Relaxed point defects in Pt2Ga2Al (P-3m1)

Each is one defect in a periodic cell, named by the atoms that it adds and removes. Nearby atoms may have rearranged, and its site needn't be the most stable one. Unless it was free, the lattice is the bulk crystal's, which may come from another functional.

One interstitial H atom (Al8Ga16HPt16), relaxed in r2SCAN with the lattice free:
41
Lattice="4.2651 7.3508 0.0389 0 0.0554 10.3601 0 -14.757 -10.4379" pbc="T T T"
H 0.002 -13.742 -8.76
Ga 0.002 -12.194 -7.052
Ga 2.143 -8.601 -7.089
Pt 0.002 -9.782 -6.078
Pt 2.143 -6.115 -6.085
Al 0.002 -14.704 -5.289
Al 2.135 -11.03 -5.25
Pt 0.002 -12.264 -4.425
Pt 2.13 -8.582 -4.417
Ga 0.002 -9.822 -3.406
Ga 2.133 -6.14 -3.409
Ga 0.002 -12.282 -1.934
Ga 2.119 -8.615 -1.915
Ga 0.002 -4.914 -1.91
Ga 2.151 -1.264 -1.876
Pt 0.002 -9.889 -0.877
Pt 2.132 -6.145 -0.9
Pt 0.002 -2.478 -0.881
Pt 2.137 1.206 -0.861
Al 0.002 -7.388 -0.125
Al 2.13 -3.702 -0.05
Pt 0.002 -12.314 0.779
Pt 2.126 -8.596 0.75
Pt 0.002 -4.908 0.762
Pt 2.143 -1.246 0.789
Ga 0.002 -9.774 1.771
Ga 1.983 -6.18 1.79
Ga 0.002 -2.42 1.789
Ga 2.286 1.171 1.829
Ga 0.002 -4.813 3.296
Ga 2.127 -1.195 3.31
Pt 0.002 -2.389 4.304
Pt 2.126 1.291 4.314
Al 0.002 -7.289 5.116
Al 2.135 -3.624 5.149
Pt 0.002 -4.853 5.952
Pt 2.139 -1.176 5.982
Ga 0.002 -2.399 6.97
Ga 2.137 1.266 6.99
Al 0.002 0.008 10.184
Al 2.139 3.704 10.349

One interstitial F atom (Al14FGa28Pt28), relaxed in r2SCAN with the lattice free:
71
Lattice="2.1311 -11.0733 0 6.3932 18.4555 0 6.3932 18.4555 10.3332" pbc="T T T"
Al 6.409 18.465 0.221
Pt 2.302 -1.311 0.783
Pt 4.31 2.486 0.816
Pt 6.253 6.073 0.783
Pt 2.147 6.161 0.823
Pt 4.248 9.873 0.816
Pt 8.541 10.032 0.783
Pt 6.406 13.508 0.816
Ga 4.318 -2.477 1.83
Ga 2.205 1.276 1.831
Ga 4.236 4.909 1.83
Ga 6.349 8.654 1.831
Ga 4.278 12.313 1.819
Ga 8.542 12.361 1.83
Ga 6.411 15.936 1.831
F 6.409 18.465 2.009
Ga 4.3 2.478 3.328
Ga 6.379 6.142 3.297
Ga 2.147 6.161 3.326
Ga 4.261 9.868 3.328
Ga 8.539 9.888 3.297
Ga 6.405 13.521 3.328
Ga 8.571 17.218 3.297
Pt 4.267 4.918 4.34
Pt 6.401 8.63 4.322
Pt 4.278 12.313 4.326
Pt 8.534 12.329 4.34
Pt 6.406 15.993 4.322
Pt 10.688 16.002 4.34
Pt 8.551 19.698 4.322
Al 6.409 18.465 5.107
Al 6.402 3.704 5.163
Al 4.29 7.388 5.162
Al 6.416 11.087 5.163
Al 8.537 14.786 5.162
Al 10.671 18.457 5.163
Al 8.531 22.148 5.162
Pt 6.422 6.169 5.987
Pt 8.54 9.838 5.987
Pt 4.301 9.855 5.992
Pt 6.395 13.562 5.992
Pt 8.528 17.242 5.987
Pt 10.662 20.905 5.992
Pt 8.54 24.617 5.965
Ga 6.421 8.618 7.018
Ga 8.538 12.314 6.966
Ga 6.407 16.017 7.018
Ga 10.672 16.006 6.966
Ga 8.53 19.687 7.018
Ga 10.672 23.385 6.966
Ga 10.671 30.769 6.983
Ga 8.542 9.826 8.5
Ga 6.405 13.577 8.49
Ga 8.516 17.246 8.5
Ga 10.644 20.906 8.49
Ga 8.54 24.617 8.46
Ga 12.824 24.632 8.5
Ga 10.702 28.295 8.49
Pt 8.537 12.372 9.432
Pt 10.724 15.978 9.432
Pt 10.622 23.355 9.432
Pt 10.671 30.769 9.472
Pt 6.407 16.047 9.559
Pt 8.504 19.672 9.559
Pt 12.84 27.058 9.559
Al 8.55 14.766 10.289
Al 10.683 18.472 10.293
Al 12.802 22.143 10.293
Al 8.542 22.169 10.289
Al 10.659 25.843 10.289
Al 12.791 29.545 10.293

One interstitial Fe atom (Al14FeGa28Pt28, net moment 2.1 μB), relaxed in r2SCAN with the lattice free:
71
Lattice="2.1234 -11.0333 0 6.3701 18.3889 0 6.3701 18.3889 10.3739" pbc="T T T"
Pt 2.137 -1.241 0.823
Pt 4.265 2.435 0.825
Pt 2.133 6.112 0.825
Pt 6.384 6.12 0.825
Pt 4.254 9.786 0.821
Pt 8.516 9.79 0.821
Pt 6.382 13.48 0.821
Ga 4.253 -2.468 1.828
Ga 2.143 1.206 1.828
Ga 6.342 1.235 1.814
Ga 4.261 4.889 1.831
Ga 6.385 8.519 1.814
Ga 8.548 12.27 1.814
Ga 6.386 15.93 1.828
Fe 6.384 11.019 2.582
Ga 4.255 2.443 3.336
Ga 2.145 6.117 3.336
Ga 6.382 6.108 3.336
Ga 8.507 17.148 3.333
Ga 4.219 9.768 3.35
Ga 8.549 9.77 3.35
Ga 6.383 13.519 3.35
Pt 4.261 4.889 4.342
Pt 6.386 8.558 4.343
Pt 4.252 12.247 4.343
Pt 8.514 12.251 4.343
Pt 6.384 15.917 4.339
Pt 10.635 15.925 4.339
Pt 8.503 19.603 4.339
Al 6.379 3.661 5.179
Al 4.265 7.338 5.179
Al 6.384 11.019 5.204
Al 8.511 14.698 5.178
Al 6.383 18.37 5.178
Al 10.627 18.377 5.178
Al 8.508 22.057 5.179
Pt 6.387 6.111 6.009
Pt 4.257 9.79 6.025
Pt 8.512 9.791 6.025
Pt 6.383 13.475 6.025
Pt 8.507 17.148 6.013
Pt 10.626 20.825 6.009
Pt 8.509 24.509 6.009
Ga 6.385 8.568 7.011
Ga 8.506 12.245 7.011
Ga 6.384 15.927 7.022
Ga 10.627 15.921 7.022
Ga 8.511 19.597 7.022
Ga 10.631 23.278 7.015
Ga 10.631 30.632 7.011
Ga 8.507 9.794 8.527
Ga 6.383 13.47 8.527
Ga 8.507 17.148 8.523
Ga 10.627 20.829 8.516
Ga 8.511 24.505 8.516
Ga 12.753 24.5 8.516
Ga 10.632 28.181 8.527
Pt 8.511 12.248 9.513
Pt 6.38 15.926 9.529
Pt 10.629 15.918 9.529
Pt 8.512 19.601 9.529
Pt 10.631 23.278 9.525
Pt 12.755 26.951 9.513
Pt 10.626 30.635 9.513
Al 12.754 29.408 10.334
Al 8.503 14.699 10.359
Al 6.388 18.376 10.359
Al 10.63 18.369 10.359
Al 8.511 22.049 10.36
Al 12.754 22.056 10.36
Al 10.626 25.728 10.36

One interstitial C atom (Al14CGa28Pt28), relaxed in r2SCAN with the lattice free:
71
Lattice="-10.6043 3.6985 -0.0207 -19.0849 -3.6904 0.0149 -19.0829 -3.7441 10.4366" pbc="T T T"
Al -25.419 -0.014 -0.003
Al -12.756 -0.023 0.007
Al -19.082 -3.637 0.365
Pt -19.09 -0.927 0.446
Pt -27.516 -1.284 0.816
Pt -10.626 -1.229 0.842
Pt -6.344 -1.224 0.842
Pt -12.772 2.403 0.801
Pt -14.893 -1.25 0.867
Pt -23.278 -1.222 0.872
Ga -14.86 1.194 1.837
Ga -10.598 1.193 1.838
Ga -19.085 1.28 1.781
Ga -21.204 -2.617 1.917
Ga -16.962 -2.619 1.929
Ga -25.409 -2.47 1.859
Ga -12.743 -2.472 1.858
C -19.078 -2.347 1.926
Ga -10.606 -1.279 3.348
Ga -16.958 2.426 3.325
Ga -31.826 -1.304 3.359
Ga -27.538 -1.301 3.365
Ga -23.306 -1.257 3.374
Ga -14.853 -1.273 3.372
Ga -19.077 -1.253 3.507
Pt -19.09 1.157 4.297
Pt -33.925 -2.517 4.375
Pt -29.681 -2.49 4.363
Pt -25.434 -2.509 4.38
Pt -21.282 -2.537 4.44
Pt -23.334 1.192 4.354
Pt -16.878 -2.539 4.457
Al -23.344 -3.753 5.22
Al -31.801 -3.727 5.207
Al -27.564 -3.742 5.202
Al -29.683 -0.058 5.223
Al -25.423 -0.057 5.211
Al -16.942 -0.058 5.22
Al -21.228 -0.048 5.212
Pt -29.686 -4.961 6.031
Pt -36.058 -1.287 6.007
Pt -19.086 -1.291 6.032
Pt -31.803 -1.278 6.065
Pt -27.567 -1.296 6.074
Pt -23.344 -1.257 6.088
Pt -14.803 -1.26 6.085
Ga -38.177 -2.501 6.993
Ga -42.398 -2.492 7.062
Ga -33.923 -2.501 7.053
Ga -29.691 -2.499 7.072
Ga -25.456 -2.515 7.064
Ga -21.235 -2.517 7.086
Ga -16.923 -2.533 7.088
Ga -38.156 -5.07 8.48
Ga -25.445 -4.94 8.547
Ga -33.926 -4.964 8.602
Ga -29.688 -4.896 8.558
Ga -31.782 -1.262 8.581
Ga -27.59 -1.276 8.591
Ga -23.331 -1.278 8.592
Pt -38.18 -2.343 9.448
Pt -33.933 -2.505 9.546
Pt -36.022 -6.248 9.618
Pt -31.824 -6.189 9.587
Pt -29.701 -2.483 9.602
Pt -25.407 -2.518 9.575
Pt -21.217 -2.545 9.602
Al -40.336 -3.677 10.323
Al -36.006 -3.686 10.333
Al -27.563 -3.735 10.407
Al -23.318 -3.747 10.416

One interstitial B atom (Al14BGa28Pt28), relaxed in r2SCAN with the lattice free:
71
Lattice="-2.1216 11.1007 0.0345 12.8122 -14.785 0.0271 -12.89 14.7372 -10.3495" pbc="T T T"
Pt -2.221 6.098 -9.497
Pt -4.389 9.728 -9.534
Pt -10.798 13.496 -9.528
Pt -6.568 13.509 -9.537
Pt -8.623 17.188 -9.497
Pt -10.759 20.907 -9.5
Pt -0.13 2.388 -9.45
Ga -4.861 11.975 -8.557
Ga -0.07 5.021 -8.465
Ga -6.526 8.543 -8.516
Ga -2.198 8.569 -8.487
Ga -8.661 12.263 -8.522
Ga -10.639 15.899 -8.488
Ga -6.461 15.989 -8.485
B -1.12 1.814 -7.753
Ga 2.099 -1.26 -6.986
Ga -2.164 6.16 -6.983
Ga -4.293 9.708 -7.006
Ga -8.527 9.87 -7.016
Ga -6.535 13.615 -7.01
Ga -8.514 17.25 -6.975
Ga 0.499 2.754 -6.914
Pt 4.261 -2.46 -5.974
Pt -4.255 4.917 -6.004
Pt -6.415 8.607 -5.997
Pt -2.141 8.63 -5.974
Pt -4.233 12.341 -6.021
Pt 2.206 1.22 -5.934
Pt 0.027 5 -5.937
Al 0.01 0.012 -5.179
Al -2.111 3.702 -5.18
Al -6.413 11.082 -5.171
Al 4.299 -0.014 -5.094
Al -4.28 7.381 -5.13
Al 0.001 7.429 -5.114
Al 2.174 3.712 -4.982
Pt -4.272 9.893 -4.364
Pt -6.361 13.531 -4.368
Pt 4.26 -4.929 -4.323
Pt 2.124 -1.224 -4.333
Pt 4.288 2.447 -4.279
Pt -0.007 2.463 -4.306
Pt -2.136 6.168 -4.328
Ga 8.544 -9.868 -3.324
Ga 6.413 -6.153 -3.323
Ga 4.265 -2.475 -3.331
Ga 2.125 1.213 -3.285
Ga -0.025 4.932 -3.291
Ga -2.134 8.628 -3.324
Ga -4.261 12.321 -3.343
Ga 8.553 -4.94 -1.83
Ga 2.106 -1.241 -1.832
Ga 6.403 -1.222 -1.836
Ga -0.023 2.455 -1.806
Ga 4.263 2.467 -1.79
Ga -2.151 6.148 -1.824
Ga 2.115 6.144 -1.798
Pt 6.39 -6.18 -0.833
Pt 4.239 -2.456 -0.842
Pt 8.534 -2.471 -0.815
Pt 2.077 1.246 -0.781
Pt 6.404 1.216 -0.788
Pt -0.012 4.884 -0.784
Pt -2.149 8.609 -0.821
Al 6.353 -3.721 -0.139
Al 10.639 -11.121 0.023
Al 8.527 -7.437 -0.007
Al 4.229 0.005 -0.027
Al 2.129 3.695 0.023
Al -0.005 7.395 -0.019
Al 10.639 -3.71 0.058
